Relaxed surfaces of Hf2ZrFe9 (R-3m)

Miller indices refer to the conventional cell with roughly a = 4.9 Å, c = 23.8 Å. A slab's termination, or an adsorbate's site, needn't be the most stable one. Unless it was free, the lattice is the bulk crystal's, which may come from another functional.

A (0001) slab (18 Fe, 4 Hf and 2 Zr atoms, net moment 35.8 μB), relaxed in RPBE with the first 12 atoms held:
24
Lattice="4.9677 0 0 -2.4838 4.3021 0 0 0 29.0132" pbc="T T F"
Fe 0 0 6.11
Fe 2.484 1.434 6.151
Zr 0 2.868 6.661
Fe 1.246 0.719 8.239
Fe 3.722 0.719 8.239
Fe 2.484 2.864 8.239
Hf 0 2.868 9.747
Fe 0 0 10.263
Hf 2.484 1.434 10.86
Fe 0 1.445 12.249
Fe -1.232 3.579 12.249
Fe 1.232 3.579 12.249
Fe 0 0 14.272
Zr 2.484 1.434 14.264
Fe 0 2.868 14.262
Fe 0 1.42 16.29
Fe -1.254 3.592 16.29
Fe 1.254 3.592 16.29
Hf 2.484 1.434 17.663
Fe 0 2.868 18.284
Hf 0 0 18.884
Fe 2.484 0.023 20.228
Fe 1.261 2.14 20.228
Fe 3.706 2.14 20.228

A (0001) slab with C added as an adsorbate (1 C, 54 Fe, 12 Hf and 6 Zr atoms, net moment 105.4 μB), relaxed in RPBE with the first 36 atoms held:
73
Lattice="0 8.6042 0 -7.4515 4.3021 0 0 0 29.0132" pbc="T T F"
Fe -3.706 2.14 6.283
Fe -1.262 2.14 6.283
Fe -4.968 4.325 6.283
Fe 0 4.325 6.283
Fe -6.19 6.442 6.283
Fe -3.745 6.442 6.283
Fe -1.222 6.442 6.283
Fe -2.484 8.627 6.283
Fe -6.229 10.744 6.283
Hf 0 0 7.626
Hf -2.484 4.302 7.626
Hf -4.968 8.604 7.626
Fe -4.968 2.868 8.226
Fe 0 2.868 8.226
Fe -2.484 7.17 8.226
Hf -2.484 1.434 8.847
Hf -4.968 5.736 8.847
Hf 0 5.736 8.847
Fe 0 1.423 10.221
Fe -6.219 3.591 10.221
Fe -3.716 3.591 10.221
Fe -1.252 3.591 10.221
Fe -2.484 5.725 10.221
Fe -6.2 7.893 10.221
Fe -3.736 7.893 10.221
Fe -1.232 7.893 10.221
Fe -4.968 10.027 10.221
Fe 0 0 12.237
Zr -2.484 1.434 12.243
Fe -4.968 2.868 12.249
Fe 0 2.868 12.249
Fe -2.484 4.302 12.237
Zr -4.968 5.736 12.243
Zr 0 5.736 12.243
Fe -2.484 7.17 12.249
Fe -4.968 8.604 12.237
Fe 0.001 1.445 14.265
Fe -3.733 3.581 14.261
Fe -1.232 3.579 14.262
Fe -2.488 5.748 14.265
Fe -6.22 7.882 14.265
Fe -3.719 7.882 14.265
Fe -1.255 7.882 14.262
Fe -4.969 10.046 14.263
Fe -6.206 12.185 14.261
Hf -2.48 1.435 15.651
Hf -4.97 5.739 15.657
Hf -0.008 5.737 15.651
Fe -2.476 4.303 16.252
Fe -4.97 8.593 16.263
Fe -0.013 8.605 16.252
Hf -7.45 7.172 16.799
Hf -2.491 7.172 16.799
Hf -4.971 11.472 16.769
Fe -6.213 4.999 18.241
Fe -3.731 4.999 18.241
Fe -6.227 9.353 18.243
Fe -3.716 9.354 18.243
Fe -1.249 0.72 18.297
Fe -2.469 2.867 18.277
Fe -1.243 5.022 18.297
Fe -4.971 7.164 18.288
Fe -0.023 7.169 18.277
Zr -4.974 2.883 19.924
Zr -7.314 7.173 19.95
Zr -2.632 7.173 19.949
Fe -4.972 5.447 20.244
Fe -4.974 8.921 20.247
Fe -2.45 1.487 20.348
Fe -0.048 5.789 20.347
Fe -2.446 4.259 20.401
Fe -0.052 8.563 20.4
C -4.974 7.184 20.627

A (0001) slab with C added as an adsorbate (1 C, 54 Fe, 12 Hf and 6 Zr atoms, net moment 105.6 μB), relaxed in RPBE with the first 36 atoms held:
73
Lattice="0 8.6042 0 -7.4515 4.3021 0 0 0 29.0132" pbc="T T F"
Fe 0 0 6.11
Fe -2.484 4.302 6.11
Fe -4.968 8.604 6.11
Fe -2.484 1.434 6.151
Fe -4.968 5.736 6.151
Fe 0 5.736 6.151
Zr -4.968 2.868 6.661
Zr 0 2.868 6.661
Zr -2.484 7.17 6.661
Fe -1.246 0.719 8.239
Fe -2.484 2.864 8.239
Fe -6.206 5.021 8.239
Fe -3.729 5.021 8.239
Fe -1.238 5.021 8.239
Fe -4.968 7.166 8.239
Fe 0 7.166 8.239
Fe -6.213 9.323 8.239
Fe -3.722 9.323 8.239
Hf -4.968 2.868 9.747
Hf 0 2.868 9.747
Hf -2.484 7.17 9.747
Fe 0 0 10.263
Fe -2.484 4.302 10.263
Fe -4.968 8.604 10.263
Hf -2.484 1.434 10.86
Hf -4.968 5.736 10.86
Hf 0 5.736 10.86
Fe 0 1.445 12.249
Fe -6.2 3.579 12.249
Fe -3.736 3.579 12.249
Fe -1.232 3.579 12.249
Fe -2.484 5.748 12.249
Fe -6.219 7.882 12.249
Fe -3.716 7.882 12.249
Fe -1.252 7.882 12.249
Fe -4.968 10.05 12.249
Fe 0 0.002 14.272
Fe -4.968 2.868 14.262
Fe 0 2.868 14.262
Fe -2.482 4.301 14.272
Zr -4.967 5.736 14.265
Zr 0 5.737 14.265
Fe -2.484 7.17 14.262
Fe -4.969 8.603 14.272
Zr -2.485 10.038 14.265
Fe 0 1.414 16.283
Fe -6.22 3.593 16.291
Fe -3.714 3.59 16.291
Fe -1.259 3.595 16.283
Fe -2.482 5.723 16.291
Fe -6.192 7.897 16.283
Fe -3.738 7.892 16.291
Fe -1.232 7.895 16.291
Fe -4.969 10.026 16.291
Hf -4.965 5.734 17.663
Hf 0 5.74 17.663
Hf -2.487 10.037 17.663
Fe 0 2.868 18.245
Fe -4.968 2.868 18.289
Fe -2.484 7.17 18.289
Hf 0 0.014 18.898
Hf -2.471 4.295 18.898
Hf -4.98 8.597 18.898
Fe -1.31 2.112 20.226
Fe -4.966 4.316 20.227
Fe 0 4.381 20.226
Fe -6.141 6.414 20.226
Fe -3.737 6.445 20.227
Fe -1.229 6.448 20.227
Fe -2.486 8.618 20.227
Fe -3.715 10.747 20.227
Fe -6.222 10.75 20.227
C -0.001 2.869 21.228

A (0001) slab with O added as an adsorbate (54 Fe, 12 Hf, 1 O and 6 Zr atoms, net moment 107.7 μB), relaxed in RPBE with the first 36 atoms held:
73
Lattice="0 8.6042 0 -7.4515 4.3021 0 0 0 29.0132" pbc="T T F"
Fe -3.706 2.14 6.283
Fe -1.262 2.14 6.283
Fe -4.968 4.325 6.283
Fe 0 4.325 6.283
Fe -6.19 6.442 6.283
Fe -3.745 6.442 6.283
Fe -1.222 6.442 6.283
Fe -2.484 8.627 6.283
Fe -6.229 10.744 6.283
Hf 0 0 7.626
Hf -2.484 4.302 7.626
Hf -4.968 8.604 7.626
Fe -4.968 2.868 8.226
Fe 0 2.868 8.226
Fe -2.484 7.17 8.226
Hf -2.484 1.434 8.847
Hf -4.968 5.736 8.847
Hf 0 5.736 8.847
Fe 0 1.423 10.221
Fe -6.219 3.591 10.221
Fe -3.716 3.591 10.221
Fe -1.252 3.591 10.221
Fe -2.484 5.725 10.221
Fe -6.2 7.893 10.221
Fe -3.736 7.893 10.221
Fe -1.232 7.893 10.221
Fe -4.968 10.027 10.221
Fe 0 0 12.237
Zr -2.484 1.434 12.243
Fe -4.968 2.868 12.249
Fe 0 2.868 12.249
Fe -2.484 4.302 12.237
Zr -4.968 5.736 12.243
Zr 0 5.736 12.243
Fe -2.484 7.17 12.249
Fe -4.968 8.604 12.237
Fe -0.001 1.439 14.26
Fe -3.736 3.578 14.267
Fe -1.236 3.581 14.258
Fe -2.484 5.743 14.262
Fe -6.215 7.883 14.261
Fe -3.72 7.882 14.263
Fe -1.25 7.883 14.262
Fe -4.967 10.049 14.268
Fe -6.2 12.183 14.265
Hf -4.967 5.731 15.655
Hf -7.447 10.042 15.651
Hf -2.49 10.039 15.652
Fe -2.488 4.3 16.256
Fe -4.967 8.602 16.262
Fe -0.007 8.6 16.26
Hf -0.002 2.869 16.751
Hf -2.485 7.174 16.77
Hf -4.966 11.468 16.814
Fe -6.202 5.033 18.238
Fe -1.245 5.036 18.237
Fe -2.486 2.86 18.278
Fe -3.74 5.02 18.285
Fe -4.965 7.156 18.285
Fe -6.21 9.325 18.274
Fe -3.716 9.318 18.289
Fe -1.235 9.313 18.284
Fe -7.444 11.471 18.283
Zr -0.01 2.88 19.823
Zr -2.498 7.177 19.87
Zr -5.002 2.913 19.99
Fe -0.068 5.642 20.301
Fe -0.034 0.121 20.431
Fe -2.373 4.318 20.352
Fe -5.061 5.807 20.412
Fe -4.963 8.562 20.409
Fe -2.454 10.002 20.359
O -5.784 4.248 21.329

A (0001) slab (54 Fe, 12 Hf and 6 Zr atoms, net moment 107.8 μB), relaxed in RPBE with the first 36 atoms held:
72
Lattice="0 8.6042 0 -7.4515 4.3021 0 0 0 29.0132" pbc="T T F"
Fe -3.706 2.14 6.283
Fe -1.262 2.14 6.283
Fe -4.968 4.325 6.283
Fe 0 4.325 6.283
Fe -6.19 6.442 6.283
Fe -3.745 6.442 6.283
Fe -1.222 6.442 6.283
Fe -2.484 8.627 6.283
Fe -6.229 10.744 6.283
Hf 0 0 7.626
Hf -2.484 4.302 7.626
Hf -4.968 8.604 7.626
Fe -4.968 2.868 8.226
Fe 0 2.868 8.226
Fe -2.484 7.17 8.226
Hf -2.484 1.434 8.847
Hf -4.968 5.736 8.847
Hf 0 5.736 8.847
Fe 0 1.423 10.221
Fe -6.219 3.591 10.221
Fe -3.716 3.591 10.221
Fe -1.252 3.591 10.221
Fe -2.484 5.725 10.221
Fe -6.2 7.893 10.221
Fe -3.736 7.893 10.221
Fe -1.232 7.893 10.221
Fe -4.968 10.027 10.221
Fe 0 0 12.237
Zr -2.484 1.434 12.243
Fe -4.968 2.868 12.249
Fe 0 2.868 12.249
Fe -2.484 4.302 12.237
Zr -4.968 5.736 12.243
Zr 0 5.736 12.243
Fe -2.484 7.17 12.249
Fe -4.968 8.604 12.237
Fe 0 1.443 14.263
Fe -6.202 3.581 14.263
Fe -3.733 3.581 14.262
Fe -1.235 3.581 14.263
Fe -2.484 5.745 14.263
Fe -6.217 7.883 14.262
Fe -3.719 7.883 14.263
Fe -1.249 7.883 14.263
Fe -4.968 10.047 14.263
Hf -2.484 1.434 15.654
Hf -4.968 5.736 15.654
Hf 0 5.737 15.654
Fe 0 0.001 16.258
Fe -2.484 4.302 16.258
Fe -4.968 8.604 16.258
Hf -4.968 2.868 16.77
Hf 0 2.869 16.769
Hf -2.484 7.171 16.77
Fe -1.245 0.72 18.28
Fe -2.483 2.865 18.28
Fe -6.206 5.023 18.279
Fe -3.729 5.022 18.28
Fe -1.238 5.022 18.28
Fe -4.968 7.166 18.28
Fe 0 7.167 18.28
Fe -6.213 9.324 18.28
Fe -3.721 9.323 18.28
Zr -4.968 2.868 19.856
Zr -0.001 2.87 19.854
Zr -2.484 7.171 19.855
Fe 0 0.001 20.411
Fe -2.485 4.303 20.411
Fe -4.969 5.735 20.368
Fe -0.002 5.738 20.369
Fe -4.966 8.605 20.411
Fe -2.486 10.038 20.369
